Relaxed structures from a DFT study of cyclo[C(CH2CH3)CH2CH2CHCHCH] adsorbed on Ru(10-11)

They can include metastable forms and reference structures, such as a clean host or a free molecule. Learned potentials proposed many of the starting structures, and made any amorphous part.

A slab (C8H12Ru56), relaxed in rev-vdW-DF2 with the first 28 atoms held:
76
Lattice="9.7555 0 0 -4.8777 9.4871 0 0 0 25" pbc="T T F"
Ru 3.493 0 6
Ru 8.371 1.355 6
Ru 3.493 2.711 6
Ru -1.385 4.066 6
Ru 3.493 5.421 6
Ru -1.385 6.777 6
Ru 3.493 8.132 6
Ru 0.866 0 6.343
Ru 5.743 1.355 6.343
Ru 0.866 2.711 6.343
Ru 5.744 4.066 6.343
Ru 0.866 5.421 6.343
Ru 5.744 6.777 6.343
Ru 0.866 8.132 6.343
Ru 7.241 0 8.058
Ru 2.363 1.355 8.058
Ru 7.241 2.711 8.058
Ru 2.363 4.066 8.058
Ru -2.515 5.421 8.058
Ru 2.363 6.777 8.058
Ru -2.515 8.132 8.058
Ru 4.614 0 8.401
Ru -0.264 1.355 8.401
Ru 4.614 2.711 8.401
Ru -0.264 4.066 8.401
Ru 4.614 5.421 8.401
Ru -0.264 6.777 8.401
Ru 4.614 8.132 8.401
Ru 1.225 0.005 10.127
Ru 1.217 2.714 10.146
Ru 6.098 4.076 10.15
Ru 6.108 6.786 10.139
Ru 6.099 1.353 10.16
Ru 1.22 5.436 10.152
Ru 1.213 8.139 10.166
Ru 3.482 1.349 10.492
Ru 8.347 2.71 10.488
Ru 3.473 4.076 10.485
Ru -1.391 5.446 10.501
Ru 3.477 6.779 10.485
Ru -1.393 8.133 10.484
Ru 3.467 9.483 10.495
Ru 0.138 1.363 12.145
Ru 5.003 2.74 12.134
Ru 0.129 4.045 12.134
Ru 5.023 5.432 12.144
Ru 5.013 8.134 12.143
Ru 5.032 0.041 12.227
Ru 0.169 6.767 12.262
Ru 2.305 0.026 12.443
Ru 7.265 1.414 12.432
Ru 2.334 2.724 12.417
Ru 7.216 4.065 12.419
Ru 2.393 5.367 12.417
Ru -2.558 6.76 12.447
Ru 2.426 8.138 12.455
C -1.029 8.94 14.025
C -0.914 7.468 14.095
H 2.444 7.651 14.296
C 4.991 0.27 14.391
C 0.345 6.822 14.442
H -2.042 9.364 14.352
H -1.837 6.93 14.455
H 4.743 1.307 14.647
H -0.465 4.823 14.614
C 1.493 7.695 14.95
H 1.217 4.967 15.128
C 0.239 5.48 15.161
H 6.934 0.262 15.346
C 1.141 9.136 15.308
H 1.94 7.202 15.834
H 0.713 9.146 16.332
C -0.229 5.626 16.615
H -1.233 6.075 16.663
H -0.275 4.642 17.105
H 0.453 6.259 17.203

A slab (C8H12Ru56), relaxed in rev-vdW-DF2 with the first 28 atoms held:
76
Lattice="9.7555 0 0 -4.8777 9.4871 0 0 0 25" pbc="T T F"
Ru 3.493 0 6
Ru 8.371 1.355 6
Ru 3.493 2.711 6
Ru -1.385 4.066 6
Ru 3.493 5.421 6
Ru -1.385 6.777 6
Ru 3.493 8.132 6
Ru 0.866 0 6.343
Ru 5.743 1.355 6.343
Ru 0.866 2.711 6.343
Ru 5.744 4.066 6.343
Ru 0.866 5.421 6.343
Ru 5.744 6.777 6.343
Ru 0.866 8.132 6.343
Ru 7.241 0 8.058
Ru 2.363 1.355 8.058
Ru 7.241 2.711 8.058
Ru 2.363 4.066 8.058
Ru -2.515 5.421 8.058
Ru 2.363 6.777 8.058
Ru -2.515 8.132 8.058
Ru 4.614 0 8.401
Ru -0.264 1.355 8.401
Ru 4.614 2.711 8.401
Ru -0.264 4.066 8.401
Ru 4.614 5.421 8.401
Ru -0.264 6.777 8.401
Ru 4.614 8.132 8.401
Ru 1.207 0.008 10.115
Ru 6.11 1.359 10.149
Ru 6.101 4.068 10.147
Ru 1.225 5.429 10.146
Ru 1.223 8.147 10.145
Ru 1.24 2.724 10.153
Ru 6.103 6.78 10.155
Ru 8.381 0.011 10.488
Ru 3.455 1.345 10.505
Ru -1.369 2.711 10.494
Ru 3.478 4.072 10.485
Ru -1.403 5.432 10.481
Ru 3.484 6.787 10.493
Ru -1.41 8.15 10.493
Ru 5.02 0.004 12.149
Ru 5.034 2.711 12.126
Ru 0.123 4.121 12.143
Ru 5.011 5.41 12.144
Ru 0.143 6.787 12.134
Ru 5.001 8.109 12.149
Ru 0.13 1.361 12.165
Ru 7.212 1.357 12.418
Ru 7.225 4.061 12.422
Ru 2.346 5.474 12.421
Ru -2.51 6.732 12.427
Ru 2.337 8.147 12.419
Ru -2.472 9.423 12.516
Ru 2.382 2.769 12.566
H 3.552 2.605 13.899
C 0.443 1.342 14.306
C 1.069 0.028 14.369
C 1.294 2.522 14.461
H 5.268 8.656 14.517
H -2.471 7.177 14.588
H -0.585 1.42 14.688
C -2.412 9.341 14.684
C 2.716 2.392 14.839
H 0.782 3.436 14.779
H -0.903 7.856 15.088
H 4.26 0.918 15.236
C -1.991 7.981 15.213
C 3.167 1.026 15.351
H 3.057 3.222 15.475
H 2.954 1.001 16.439
C -2.402 7.707 16.666
H -3.489 7.823 16.798
H -2.132 6.68 16.952
H -1.897 8.392 17.362

A slab (C8H12Ru56), relaxed in rev-vdW-DF2 with the first 28 atoms held:
76
Lattice="9.7555 0 0 -4.8777 9.4871 0 0 0 25" pbc="T T F"
Ru 3.493 0 6
Ru 8.371 1.355 6
Ru 3.493 2.711 6
Ru -1.385 4.066 6
Ru 3.493 5.421 6
Ru -1.385 6.777 6
Ru 3.493 8.132 6
Ru 0.866 0 6.343
Ru 5.743 1.355 6.343
Ru 0.866 2.711 6.343
Ru 5.744 4.066 6.343
Ru 0.866 5.421 6.343
Ru 5.744 6.777 6.343
Ru 0.866 8.132 6.343
Ru 7.241 0 8.058
Ru 2.363 1.355 8.058
Ru 7.241 2.711 8.058
Ru 2.363 4.066 8.058
Ru -2.515 5.421 8.058
Ru 2.363 6.777 8.058
Ru -2.515 8.132 8.058
Ru 4.614 0 8.401
Ru -0.264 1.355 8.401
Ru 4.614 2.711 8.401
Ru -0.264 4.066 8.401
Ru 4.614 5.421 8.401
Ru -0.264 6.777 8.401
Ru 4.614 8.132 8.401
Ru 6.106 6.791 10.145
Ru -3.655 9.484 10.125
Ru 6.099 1.352 10.159
Ru 1.217 2.714 10.15
Ru 6.099 4.074 10.154
Ru 1.225 5.438 10.16
Ru 1.229 8.143 10.164
Ru 8.371 0.006 10.494
Ru 3.466 1.348 10.499
Ru 8.343 2.72 10.484
Ru 3.47 4.063 10.483
Ru -1.409 5.428 10.483
Ru 3.491 6.785 10.486
Ru -1.401 8.137 10.474
Ru 0.118 1.381 12.145
Ru 5.009 2.72 12.14
Ru 0.129 4.069 12.137
Ru 4.996 5.419 12.133
Ru 0.146 6.764 12.146
Ru 5.027 0.004 12.187
Ru 5.023 8.149 12.167
Ru 7.237 1.369 12.432
Ru 2.339 2.745 12.419
Ru 7.22 4.052 12.426
Ru 2.359 5.422 12.43
Ru 2.38 8.13 12.431
Ru 2.371 0.068 12.51
Ru -2.486 6.738 12.519
C -1.231 8.921 14.161
H -0.176 9.322 14.241
C -1.365 7.456 14.287
H 5.221 7.868 14.276
H -0.438 6.897 14.518
C 2.586 0.288 14.647
C -2.62 6.85 14.677
H -1.848 4.839 14.84
H 2.877 1.309 14.919
C -3.77 7.757 15.106
H 6.2 5.016 15.296
C -2.566 5.499 15.371
C -3.344 9.159 15.54
H 0.652 0.33 15.599
H 5.406 7.264 15.905
H -2.921 9.098 16.564
C -2.141 5.605 16.843
H -1.134 6.039 16.93
H -2.127 4.612 17.316
H -2.835 6.24 17.415

A slab (C8H12Ru56), relaxed in rev-vdW-DF2 with the first 28 atoms held:
76
Lattice="9.7555 0 0 -4.8777 9.4871 0 0 0 25" pbc="T T F"
Ru 3.493 0 6
Ru 8.371 1.355 6
Ru 3.493 2.711 6
Ru -1.385 4.066 6
Ru 3.493 5.421 6
Ru -1.385 6.777 6
Ru 3.493 8.132 6
Ru 0.866 0 6.343
Ru 5.743 1.355 6.343
Ru 0.866 2.711 6.343
Ru 5.744 4.066 6.343
Ru 0.866 5.421 6.343
Ru 5.744 6.777 6.343
Ru 0.866 8.132 6.343
Ru 7.241 0 8.058
Ru 2.363 1.355 8.058
Ru 7.241 2.711 8.058
Ru 2.363 4.066 8.058
Ru -2.515 5.421 8.058
Ru 2.363 6.777 8.058
Ru -2.515 8.132 8.058
Ru 4.614 0 8.401
Ru -0.264 1.355 8.401
Ru 4.614 2.711 8.401
Ru -0.264 4.066 8.401
Ru 4.614 5.421 8.401
Ru -0.264 6.777 8.401
Ru 4.614 8.132 8.401
Ru 1.224 0.013 10.143
Ru 1.232 2.722 10.15
Ru 6.088 4.072 10.123
Ru 1.223 5.42 10.146
Ru 6.098 6.786 10.145
Ru 1.224 8.138 10.145
Ru 6.119 1.359 10.162
Ru 8.356 0.003 10.484
Ru 3.513 1.371 10.495
Ru 8.334 2.732 10.501
Ru 3.503 4.064 10.489
Ru -1.409 5.416 10.495
Ru 3.479 6.779 10.491
Ru -1.403 8.133 10.476
Ru 0.156 1.36 12.125
Ru 0.142 4.066 12.145
Ru 5.004 5.463 12.146
Ru 0.132 6.768 12.136
Ru 5.007 8.149 12.144
Ru 0.118 9.452 12.138
Ru 5.024 2.711 12.181
Ru 2.339 0.012 12.414
Ru 2.338 2.722 12.417
Ru 2.338 5.417 12.418
Ru -2.529 6.838 12.407
Ru 2.347 8.082 12.42
Ru 7.282 4.156 12.529
Ru 7.256 1.297 12.582
H 8.498 1.422 13.865
C 5.431 2.666 14.331
C 6.044 3.985 14.429
H 4.659 0.028 14.501
C 6.274 1.473 14.528
H 5.367 4.837 14.587
H 4.396 2.587 14.696
C 7.443 4.137 14.697
C 7.708 1.631 14.852
H -1.987 5.129 15.027
H 1.347 8.856 15.01
C 5.573 0.256 15.102
H -0.484 3.098 15.18
C 8.186 2.992 15.343
H 8.083 0.796 15.463
H 8.019 3.028 16.44
C 5.157 0.452 16.566
H 4.461 1.296 16.674
H -0.218 9.037 16.951
H 6.037 0.654 17.199

A slab (C8H12Ru56), relaxed in rev-vdW-DF2 with the first 28 atoms held:
76
Lattice="9.7555 0 0 -4.8777 9.4871 0 0 0 25" pbc="T T F"
Ru 3.493 0 6
Ru 8.371 1.355 6
Ru 3.493 2.711 6
Ru -1.385 4.066 6
Ru 3.493 5.421 6
Ru -1.385 6.777 6
Ru 3.493 8.132 6
Ru 0.866 0 6.343
Ru 5.743 1.355 6.343
Ru 0.866 2.711 6.343
Ru 5.744 4.066 6.343
Ru 0.866 5.421 6.343
Ru 5.744 6.777 6.343
Ru 0.866 8.132 6.343
Ru 7.241 0 8.058
Ru 2.363 1.355 8.058
Ru 7.241 2.711 8.058
Ru 2.363 4.066 8.058
Ru -2.515 5.421 8.058
Ru 2.363 6.777 8.058
Ru -2.515 8.132 8.058
Ru 4.614 0 8.401
Ru -0.264 1.355 8.401
Ru 4.614 2.711 8.401
Ru -0.264 4.066 8.401
Ru 4.614 5.421 8.401
Ru -0.264 6.777 8.401
Ru 4.614 8.132 8.401
Ru 6.099 1.37 10.15
Ru 1.203 2.714 10.123
Ru 6.105 4.071 10.145
Ru 6.1 6.778 10.143
Ru 1.227 8.142 10.147
Ru 1.228 0.005 10.155
Ru 1.236 5.432 10.17
Ru 8.362 0.007 10.494
Ru 3.468 1.371 10.496
Ru -1.38 2.719 10.49
Ru 3.451 4.051 10.504
Ru -1.377 5.417 10.495
Ru 3.481 6.789 10.471
Ru -1.405 8.139 10.485
Ru 5.021 0.011 12.138
Ru 5.018 2.714 12.149
Ru 4.998 5.425 12.13
Ru 0.121 6.824 12.144
Ru 5.004 8.114 12.142
Ru 0.115 1.329 12.151
Ru 0.134 4.078 12.178
Ru 7.218 1.369 12.424
Ru 7.202 4.077 12.418
Ru -2.54 6.76 12.422
Ru 2.345 8.161 12.422
Ru -2.51 9.446 12.434
Ru 2.401 2.66 12.512
Ru 2.384 5.455 12.5
C 0.567 4.114 14.3
C 1.107 2.769 14.418
H 2.312 0.325 14.51
H 0.378 1.948 14.542
C 1.534 5.225 14.469
C 2.485 2.496 14.702
H 4.283 3.701 14.718
H -0.462 4.255 14.673
H 1.021 6.168 14.718
H 3.907 0.917 15.071
C 2.823 1.091 15.168
C 3.358 3.591 15.315
C 2.656 4.946 15.476
H 3.396 5.761 15.468
H 3.69 3.249 16.313
H 2.177 4.971 16.476
C 2.348 0.778 16.593
H 1.255 0.873 16.674
H -2.253 9.24 16.877
H 2.805 1.466 17.32
